Relaxed structures: NaInSeTe

In NaInSeTe, every In atom was replaced by Sc, Ga, Y or Tl. Each began in the structure of NaInSeTe, and the atoms and the lattice relaxed within its symmetry.

NaInSeTe (I212121), relaxed in r2SCAN:
{"group": "I2_12_12_1", "cell": {"a": 6.846, "b": 7.094, "c": 11.169}, "sites": [["In", "4c", 0, 0.25, 0.12], ["Na", "4c", 0, 0.25, 0.594], ["Se", "4b", 0.25, 0.0464, 0], ["Te", "4a", 0.2314, 0.5, 0.25]]}

NaGaSeTe (I212121), relaxed in r2SCAN:
{"group": "I2_12_12_1", "cell": {"a": 6.734, "b": 7.004, "c": 10.08}, "sites": [["Ga", "4c", 0, 0.25, 0.118], ["Na", "4c", 0, 0.25, 0.5846], ["Se", "4b", 0.25, 0.068, 0], ["Te", "4a", 0.2091, 0.5, 0.25]]}

NaTlSeTe (I212121), relaxed in r2SCAN:
{"group": "I2_12_12_1", "cell": {"a": 6.837, "b": 7.1, "c": 11.706}, "sites": [["Na", "4c", 0, 0.25, 0.5946], ["Se", "4b", 0.25, 0.0389, 0], ["Te", "4a", 0.2423, 0.5, 0.25], ["Tl", "4c", 0, 0.25, 0.123]]}

NaTlSeTe (I212121), held on the lattice of NaInSeTe, relaxed in PBEsol:
{"group": "I2_12_12_1", "cell": {"a": 6.851, "b": 7.116, "c": 10.898}, "sites": [["Na", "4c", 0, 0.25, 0.585], ["Se", "4b", 0.25, 0.0383, 0], ["Te", "4a", 0.2482, 0.5, 0.25], ["Tl", "4c", 0, 0.25, 0.1253]]}

NaTlSeTe (I212121), held on the lattice of NaInSeTe, relaxed in r2SCAN:
{"group": "I2_12_12_1", "cell": {"a": 6.847, "b": 7.094, "c": 11.168}, "sites": [["Na", "4c", 0, 0.25, 0.5883], ["Se", "4b", 0.25, 0.0372, 0], ["Te", "4a", 0.2475, 0.5, 0.25], ["Tl", "4c", 0, 0.25, 0.1245]]}
